Relaxed crystal structures

K2Zn2Mo3O12 (P21/c), relaxed in r2SCAN+U:
{"group": "P2_1/c", "cell": {"a": 6.988, "b": 9.064, "c": 20.329, "beta": 108.38}, "sites": [["K", "4e", 0.1058, 0.12, 0.2894], ["K", "4e", 0.2983, 0.5241, 0.098], ["Zn", "4e", 0.2288, 0.1382, 0.1364], ["Zn", "4e", 0.4369, 0.597, 0.5626], ["Mo", "4e", 0.0845, 0.1636, 0.9654], ["Mo", "4e", 0.3004, 0.7201, 0.3985], ["Mo", "4e", 0.4441, 0.6814, 0.7258], ["O", "4e", 0.0354, 0.1945, 0.4061], ["O", "4e", 0.055, 0.6527, 0.3549], ["O", "4e", 0.1369, 0.2436, 0.546], ["O", "4e", 0.1412, 0.5481, 0.5598], ["O", "4e", 0.2814, 0.6807, 0.233], ["O", "4e", 0.3011, 0.0666, 0.9593], ["O", "4e", 0.3201, 0.5078, 0.7156], ["O", "4e", 0.3276, 0.6093, 0.8638], ["O", "4e", 0.3336, 0.1865, 0.7005], ["O", "4e", 0.3383, 0.7506, 0.4886], ["O", "4e", 0.4879, 0.2214, 0.8507], ["O", "4e", 0.4963, 0.6022, 0.3873]]}

Zn7Mo6O24 (P-1), relaxed in r2SCANh:
{"group": "P-1", "cell": {"a": 6.968, "b": 8.159, "c": 9.882, "alpha": 103.83, "beta": 105.31, "gamma": 100.88}, "sites": [["Zn", "1a", 0, 0, 0], ["Zn", "2i", 0.0426, 0.6966, 0.5089], ["Zn", "2i", 0.2669, 0.7773, 0.2757], ["Zn", "2i", 0.3859, 0.4518, 0.1058], ["Mo", "2i", 0.0965, 0.5935, 0.8415], ["Mo", "2i", 0.2272, 0.1479, 0.7728], ["Mo", "2i", 0.4084, 0.2256, 0.3848], ["O", "2i", 0.0188, 0.2201, 0.6784], ["O", "2i", 0.0589, 0.5496, 0.6458], ["O", "2i", 0.1127, 0.8076, 0.9499], ["O", "2i", 0.1471, 0.5356, 0.1491], ["O", "2i", 0.1777, 0.9269, 0.6845], ["O", "2i", 0.2285, 0.1765, 0.9574], ["O", "2i", 0.241, 0.2788, 0.4788], ["O", "2i", 0.2853, 0.0124, 0.2581], ["O", "2i", 0.331, 0.5256, 0.9164], ["O", "2i", 0.3512, 0.7628, 0.484], ["O", "2i", 0.4461, 0.3689, 0.2836], ["O", "2i", 0.4699, 0.2528, 0.7682]]}

Ag2Zn2Mo3O12 (P1), relaxed in r2SCAN+U:
{"group": "P1", "cell": {"a": 6.993, "b": 8.68, "c": 10.32, "alpha": 107.81, "beta": 104.84, "gamma": 103.65}, "sites": [["Ag", "1a", 0, 0, 0], ["Ag", "1a", 0.1458, 0.1624, 0.6944], ["Ag", "1a", 0.3221, 0.2967, 0.2888], ["Ag", "1a", 0.6429, 0.1432, 0.634], ["Zn", "1a", 0.0291, 0.6078, 0.7453], ["Zn", "1a", 0.2876, 0.6811, 0.5359], ["Zn", "1a", 0.6305, 0.4459, 0.1222], ["Zn", "1a", 0.6923, 0.843, 0.1621], ["Mo", "1a", 0.0767, 0.3959, 0.0042], ["Mo", "1a", 0.251, 0.8955, 0.2786], ["Mo", "1a", 0.4446, -0.0219, 0.8783], ["Mo", "1a", 0.5363, 0.5535, 0.8084], ["Mo", "1a", 0.7758, 0.7317, 0.4736], ["Mo", "1a", 0.8717, 0.3086, 0.4048], ["O", "1a", -0.017, 0.6648, 0.5592], ["O", "1a", -0.0008, 0.8732, 0.1596], ["O", "1a", 0.108, 0.5143, 0.8954], ["O", "1a", 0.1262, 0.4164, 0.4129], ["O", "1a", 0.1887, 0.8717, 0.8695], ["O", "1a", 0.2178, 0.7794, 0.389], ["O", "1a", 0.3268, 0.424, 0.1269], ["O", "1a", 0.3356, 0.6277, 0.7252], ["O", "1a", 0.3895, 0.1142, 0.3959], ["O", "1a", 0.4042, 0.8256, 0.1776], ["O", "1a", 0.4455, 0.9378, 0.6979], ["O", "1a", 0.4502, 0.3287, 0.717], ["O", "1a", 0.4961, 0.1992, 0.9651], ["O", "1a", 0.539, 0.6332, 0.4907], ["O", "1a", 0.5833, 0.5918, -0.0044], ["O", "1a", 0.6353, 0.9157, -0.0171], ["O", "1a", 0.6851, 0.3757, 0.3015], ["O", "1a", 0.7399, 0.6981, 0.2882], ["O", "1a", 0.7712, 0.6423, 0.7854], ["O", "1a", 0.8164, 0.0883, 0.3156], ["O", "1a", 0.8441, 0.9537, 0.5671], ["O", "1a", 0.8762, 0.3499, 0.5871], ["O", "1a", 0.9114, 0.4518, 0.0993], ["O", "1a", 0.9588, 0.176, 0.881]]}

Rb2Zn2Mo3O12 (P21/c), relaxed in r2SCAN+U:
{"group": "P2_1/c", "cell": {"a": 7.042, "b": 9.344, "c": 20.569, "beta": 108.89}, "sites": [["Rb", "4e", 0.1014, 0.1102, 0.2906], ["Rb", "4e", 0.2985, 0.5214, 0.0934], ["Zn", "4e", 0.2348, 0.1305, 0.1386], ["Zn", "4e", 0.4372, 0.5946, 0.561], ["Mo", "4e", 0.0886, 0.158, 0.968], ["Mo", "4e", 0.2982, 0.7082, 0.3983], ["Mo", "4e", 0.4509, 0.6847, 0.7224], ["O", "4e", 0.0488, 0.1992, 0.4123], ["O", "4e", 0.0535, 0.6411, 0.3566], ["O", "4e", 0.1407, 0.2575, 0.5491], ["O", "4e", 0.1412, 0.5524, 0.5594], ["O", "4e", 0.289, 0.6783, 0.2248], ["O", "4e", 0.3022, 0.0612, 0.9618], ["O", "4e", 0.3273, 0.5163, 0.7144], ["O", "4e", 0.3197, 0.6283, 0.8616], ["O", "4e", 0.3319, 0.1978, 0.7027], ["O", "4e", 0.3427, 0.7436, 0.4875], ["O", "4e", 0.4783, 0.2156, 0.8528], ["O", "4e", 0.4923, 0.595, 0.386]]}

Na2Zn11Mo12O48 (P1), relaxed in r2SCAN+U:
{"group": "P1", "cell": {"a": 9.671, "b": 10.835, "c": 11.228, "alpha": 113.68, "beta": 98.93, "gamma": 93.66}, "sites": [["Na", "1a", 0.0102, 0.0288, 0.0032], ["Na", "1a", 0.4934, 0.4778, 0.4962], ["Zn", "1a", 0.1106, 0.9192, 0.4093], ["Zn", "1a", 0.1215, 0.5874, 0.9005], ["Zn", "1a", 0.1406, 0.4805, 0.5917], ["Zn", "1a", 0.3671, 0.012, 0.9115], ["Zn", "1a", 0.3752, 0.8986, 0.6062], ["Zn", "1a", 0.3828, 0.5639, 0.0921], ["Zn", "1a", 0.6182, 0.4258, 0.9197], ["Zn", "1a", 0.6257, 0.0947, 0.3953], ["Zn", "1a", 0.6479, 0.983, 0.0857], ["Zn", "1a", 0.8592, 0.515, 0.4053], ["Zn", "1a", 0.8911, 0.0708, 0.5913], ["Mo", "1a", 0.0644, 0.8198, 0.6591], ["Mo", "1a", 0.1374, 0.2656, 0.8947], ["Mo", "1a", 0.1854, 0.5897, 0.3605], ["Mo", "1a", 0.3156, 0.9045, 0.1459], ["Mo", "1a", 0.3714, 0.2158, 0.5955], ["Mo", "1a", 0.4333, 0.6718, 0.8462], ["Mo", "1a", 0.56, 0.3166, 0.1564], ["Mo", "1a", 0.6289, 0.7786, 0.4042], ["Mo", "1a", 0.6894, 0.0887, 0.8522], ["Mo", "1a", 0.8137, 0.4041, 0.6446], ["Mo", "1a", 0.8702, 0.7192, 0.0984], ["Mo", "1a", 0.9387, 0.1749, 0.3493], ["O", "1a", 0.0015, 0.0788, 0.4389], ["O", "1a", 0.0164, 0.238, 0.9815], ["O", "1a", 0.0082, 0.5229, 0.2956], ["O", "1a", 0.0285, 0.1381, 0.2235], ["O", "1a", 0.0249, 0.638, 0.5663], ["O", "1a", 0.0512, 0.2026, 0.728], ["O", "1a", 0.2022, 0.4477, 0.9506], ["O", "1a", 0.2042, 0.7744, 0.4543], ["O", "1a", 0.2222, 0.9387, 0.2734], ["O", "1a", 0.2447, 0.9779, 0.0393], ["O", "1a", 0.2465, 0.3193, 0.574], ["O", "1a", 0.2459, 0.6137, 0.7774], ["O", "1a", 0.2521, 0.8732, 0.7288], ["O", "1a", 0.2588, 0.5193, 0.4704], ["O", "1a", 0.2737, 0.1684, 0.9091], ["O", "1a", 0.2778, 0.5551, 0.2317], ["O", "1a", 0.2953, 0.044, 0.5576], ["O", "1a", 0.2988, 0.722, 0.0547], ["O", "1a", 0.4613, 0.2915, 0.7589], ["O", "1a", 0.4713, 0.8542, 0.9435], ["O", "1a", 0.4594, 0.3469, 0.2755], ["O", "1a", 0.4956, 0.9775, 0.2215], ["O", "1a", 0.4956, 0.2099, 0.4916], ["O", "1a", 0.497, 0.5779, 0.9358], ["O", "1a", 0.5014, 0.4142, 0.0652], ["O", "1a", 0.5082, 0.0102, 0.7781], ["O", "1a", 0.5062, 0.7879, 0.5088], ["O", "1a", 0.5139, 0.6299, 0.7131], ["O", "1a", 0.5361, 0.1321, 0.0581], ["O", "1a", 0.5358, 0.705, 0.2411], ["O", "1a", 0.6947, 0.2654, 0.9367], ["O", "1a", 0.7072, 0.9495, 0.4406], ["O", "1a", 0.7188, 0.4367, 0.7701], ["O", "1a", 0.741, 0.4773, 0.5391], ["O", "1a", 0.7345, 0.3767, 0.2433], ["O", "1a", 0.7529, 0.8317, 0.0802], ["O", "1a", 0.7532, 0.116, 0.2749], ["O", "1a", 0.7536, 0.6756, 0.4266], ["O", "1a", 0.7647, 0.0193, 0.9615], ["O", "1a", 0.781, 0.054, 0.7224], ["O", "1a", 0.7759, 0.5603, 0.0575], ["O", "1a", 0.7955, 0.2208, 0.551], ["O", "1a", 0.9606, 0.786, 0.2647], ["O", "1a", 0.9707, 0.3567, 0.4483], ["O", "1a", 0.9835, 0.8644, 0.7918], ["O", "1a", 0.9942, 0.4748, 0.7212], ["O", "1a", 0.9958, 0.7033, 0.9932], ["O", "1a", 0.9992, 0.9112, 0.5658]]}

Li2Zn2Mo3O12 (Pnma), relaxed in r2SCAN+U:
{"group": "Pnma", "cell": {"a": 5.08, "b": 10.5, "c": 17.516}, "sites": [["Li", "4c", 0.1089, 0.25, 0.2491], ["Li", "4c", 0.2596, 0.25, 0.6997], ["Zn", "8d", 0.2444, 0.0787, 0.5302], ["Mo", "4c", 0.2788, 0.25, 0.0571], ["Mo", "8d", 0.2224, 0.0258, 0.8423], ["O", "4c", 0.0591, 0.25, 0.5082], ["O", "4c", 0.3634, 0.25, 0.1523], ["O", "8d", 0.0603, 0.6139, 0.1258], ["O", "8d", 0.0745, 0.6209, 0.2858], ["O", "8d", 0.0775, 0.1152, 0.0372], ["O", "8d", 0.0802, 0.0133, 0.4262], ["O", "8d", 0.1418, 0.6148, 0.7954]]}

Li2Zn2Mo3O12 (P-1), relaxed in r2SCAN+U:
{"group": "P-1", "cell": {"a": 6.95, "b": 8.295, "c": 9.974, "alpha": 105.03, "beta": 103.9, "gamma": 102.56}, "sites": [["Li", "2i", 0.2233, 0.2236, 0.2115], ["Li", "2i", 0.2542, 0.9756, 0.4368], ["Zn", "2i", 0.118, 0.5424, 0.3874], ["Zn", "2i", 0.452, 0.2899, 0.989], ["Mo", "2i", 0.0865, 0.7718, 0.1155], ["Mo", "2i", 0.2712, 0.833, 0.7262], ["Mo", "2i", 0.3934, 0.4158, 0.668], ["O", "2i", 0.0256, 0.7275, 0.7326], ["O", "2i", 0.0558, 0.6398, 0.2261], ["O", "2i", 0.1564, 0.2545, 0.0128], ["O", "2i", 0.1753, 0.4812, 0.5829], ["O", "2i", 0.1936, 0.9886, 0.2404], ["O", "2i", 0.2552, 0.8072, 0.5387], ["O", "2i", 0.2636, 0.7232, 0.0247], ["O", "2i", 0.3262, 0.0533, 0.8222], ["O", "2i", 0.3401, 0.196, 0.5764], ["O", "2i", 0.3698, 0.4773, 0.3516], ["O", "2i", 0.4238, 0.4382, 0.855], ["O", "2i", 0.4745, 0.757, 0.8133]]}
